Relaxed structures: Fm-3m TaN(100) on F-43m ScPtSb(110)

6 cells of TaN(100) on 2 of ScPtSb(110), with [011] along [001]; the film is strained by +2.1% and −3.7% in the plane and +0.7% along its normal. The learned potential PET-MAD placed the film on the substrate, for up to three pairs of terminations. DFT then relaxed up to 6 Å on each side of the interface, with the rest of the substrate held and the rest of the film rigid, and the same atoms of each slab alone.

The interface (36 N, 20 Pt, 20 Sb, 20 Sc and 36 Ta atoms), relaxed in r2SCAN+rVV10:
132
Lattice="0 6.3384 0 -8.9639 0 0 0 0 48" pbc="T T F"
Sb -6.72 6.236 6.812
Sb -2.238 6.236 6.812
Sc -6.72 3.084 7.091
Sc -2.238 3.084 7.091
Pt -8.963 1.497 7.174
Pt -4.481 1.497 7.174
Sb -4.482 3.183 9.243
Sb 0 3.183 9.243
Pt -6.726 4.739 9.241
Pt -2.244 4.739 9.241
Sc -8.963 6.318 9.224
Sc -4.481 6.318 9.224
Sb -6.723 0 11.476
Sb -2.241 0 11.476
Pt -4.482 1.585 11.476
Pt 0 1.585 11.476
Sc -6.723 3.169 11.476
Sc -2.241 3.169 11.476
Sc -4.482 0 13.717
Sc 0 0 13.717
Sb -4.482 3.169 13.717
Sb 0 3.169 13.717
Pt -6.723 4.754 13.717
Pt -2.241 4.754 13.717
Sb -6.723 0 15.958
Sb -2.241 0 15.958
Pt -4.482 1.585 15.958
Pt 0 1.585 15.958
Sc -6.723 3.169 15.958
Sc -2.241 3.169 15.958
Sc -4.482 0 18.199
Sc 0 0 18.199
Sb -4.482 3.169 18.199
Sb 0 3.169 18.199
Pt -6.723 4.754 18.199
Pt -2.241 4.754 18.199
Sb -6.723 0 20.44
Sb -2.241 0 20.44
Pt -4.482 1.585 20.44
Pt 0 1.585 20.44
Sc -6.723 3.169 20.44
Sc -2.241 3.169 20.44
Sb -8.956 3.173 22.678
Sb -4.488 3.176 22.675
Pt -2.239 4.745 22.66
Pt -6.723 4.76 22.683
Sc -8.956 6.337 22.686
Sc -4.489 6.336 22.685
Pt -8.963 1.587 24.896
Pt -4.482 1.589 24.884
Sc -2.239 3.143 24.911
Sb -2.235 6.326 24.892
Sb -6.726 0.024 24.964
Sc -6.725 3.217 24.952
Sb -8.89 3.223 27.129
Sb -4.549 3.21 27.125
Pt -2.24 4.777 27.09
Sc -4.374 0.116 27.207
Sc -0.108 0.123 27.259
Pt -6.723 5.004 27.271
N -3.809 0.469 29.472
N -0.734 0.49 29.511
Ta -2.269 5.402 29.643
N -6.768 0.727 29.766
Ta -5.457 5.301 29.85
Ta -8.367 2.148 29.902
Ta -5.098 2.128 29.877
Ta -2.288 2.126 29.892
Ta -8.079 5.266 29.927
N -6.717 3.561 29.974
N -3.745 3.836 30.012
N -0.835 3.801 29.998
Ta -3.762 0.592 31.838
Ta -0.884 0.621 31.844
Ta -6.69 0.521 31.948
Ta -6.894 3.802 32.05
Ta -3.779 3.671 32.069
Ta -0.642 3.801 32.068
N -8.232 2.081 32.164
N -5.321 2.192 32.179
N -2.254 2.239 32.167
N -5.22 5.285 32.199
N -2.289 5.299 32.184
N -8.307 5.495 32.228
N -3.774 0.653 34.078
N -0.795 0.666 34.117
N -6.75 0.649 34.194
N -6.749 3.833 34.251
N -3.759 3.831 34.259
N -0.805 3.824 34.261
Ta -8.252 2.219 34.441
Ta -5.257 2.221 34.457
Ta -2.289 2.208 34.468
Ta -8.271 5.448 34.471
Ta -5.245 5.431 34.463
Ta -2.281 5.448 34.453
Ta -6.756 0.288 36.443
Ta -3.768 0.288 36.443
Ta -0.78 0.288 36.443
Ta -6.756 3.458 36.443
Ta -3.768 3.458 36.443
Ta -0.78 3.458 36.443
N -8.25 1.867 36.658
N -5.262 1.867 36.658
N -2.274 1.867 36.658
N -8.25 5.036 36.658
N -5.262 5.036 36.658
N -2.274 5.036 36.658
N -6.755 0.346 38.663
N -3.767 0.346 38.663
N -0.779 0.346 38.663
N -6.755 3.515 38.663
N -3.767 3.515 38.663
N -0.779 3.515 38.663
Ta -8.249 1.923 38.918
Ta -5.261 1.923 38.918
Ta -2.273 1.923 38.918
Ta -8.249 5.092 38.918
Ta -5.261 5.092 38.918
Ta -2.273 5.092 38.918
Ta -6.751 0.252 40.848
Ta -3.764 0.252 40.848
Ta -0.776 0.252 40.848
Ta -6.751 3.421 40.848
Ta -3.764 3.421 40.848
Ta -0.776 3.421 40.848
N -8.245 1.84 41.21
N -5.257 1.84 41.21
N -2.269 1.84 41.21
N -8.245 5.009 41.21
N -5.257 5.009 41.21
N -2.269 5.009 41.21

The strained slab of Fm-3m TaN(100) alone (36 N and 36 Ta atoms), relaxed in r2SCAN+rVV10:
72
Lattice="0 6.3384 0 -8.9639 0 0 0 0 25.6" pbc="T T F"
N -6.733 0.68 6.986
N -3.719 0.658 7.028
N -0.771 0.654 7.043
N -3.763 3.836 7.018
N -0.736 3.843 7.007
N -6.723 3.821 7.054
Ta -8.241 2.236 7.421
Ta -5.217 2.224 7.414
Ta -2.245 2.252 7.42
Ta -8.207 5.423 7.424
Ta -5.244 5.426 7.421
Ta -2.253 5.391 7.408
Ta -3.846 0.606 9.345
Ta -0.662 0.615 9.345
Ta -6.754 3.798 9.34
Ta -6.71 0.587 9.369
Ta -3.64 3.762 9.353
Ta -0.831 3.757 9.361
N -2.243 5.455 9.541
N -2.25 2.083 9.57
N -8.204 2.222 9.575
N -5.249 2.255 9.559
N -8.242 5.323 9.585
N -5.221 5.287 9.579
N -6.726 0.671 11.56
N -3.756 0.677 11.555
N -0.74 0.679 11.557
N -3.726 3.842 11.558
N -0.763 3.841 11.56
N -6.732 3.851 11.559
Ta -8.218 2.279 11.866
Ta -5.237 2.283 11.862
Ta -2.248 2.256 11.862
Ta -8.228 5.437 11.868
Ta -5.23 5.431 11.865
Ta -2.247 5.455 11.857
Ta -6.728 0.265 13.823
Ta -3.74 0.265 13.823
Ta -0.752 0.265 13.823
Ta -6.728 3.434 13.823
Ta -3.74 3.434 13.823
Ta -0.752 3.434 13.823
N -8.222 1.843 14.038
N -5.233 1.843 14.038
N -2.246 1.843 14.038
N -8.222 5.013 14.038
N -5.233 5.013 14.038
N -2.246 5.013 14.038
N -6.727 0.322 16.043
N -3.739 0.322 16.043
N -0.751 0.322 16.043
N -6.727 3.492 16.043
N -3.739 3.492 16.043
N -0.751 3.492 16.043
Ta -8.221 1.899 16.298
Ta -5.233 1.899 16.298
Ta -2.245 1.899 16.298
Ta -8.221 5.069 16.298
Ta -5.233 5.069 16.298
Ta -2.245 5.069 16.298
Ta -6.723 0.229 18.228
Ta -3.735 0.229 18.228
Ta -0.747 0.229 18.228
Ta -6.723 3.398 18.228
Ta -3.735 3.398 18.228
Ta -0.747 3.398 18.228
N -8.217 1.816 18.59
N -5.229 1.816 18.59
N -2.241 1.816 18.59
N -8.217 4.986 18.59
N -5.229 4.986 18.59
N -2.241 4.986 18.59
